Relaxed crystal structures

PbMgO3 (R-3), relaxed in HSE06:
{"group": "R-3", "cell": {"a": 5.412, "c": 14.298}, "sites": [["Mg", "6c", 0, 0, 0.1459], ["Pb", "6c", 0, 0, 0.359], ["O", "18f", -0.0061, 0.2945, 0.2488]]}

CaGeO3 (C2/c), relaxed in HSE06:
{"group": "C2/c", "cell": {"a": 12.016, "b": 6.963, "c": 10.967, "beta": 110.79}, "sites": [["Ca", "4c", 0.25, 0.25, 0], ["Ca", "8f", 0.0868, 0.2421, 0.4993], ["Ge", "4e", 0, 0.8524, 0.25], ["Ge", "8f", 0.1337, 0.4473, 0.2449], ["O", "4e", 0, 0.3398, 0.25], ["O", "8f", 0.0534, 0.0542, 0.9035], ["O", "8f", 0.1208, 0.2967, 0.7476], ["O", "8f", 0.1257, 0.4035, 0.088], ["O", "8f", 0.2323, 0.3988, 0.3974]]}
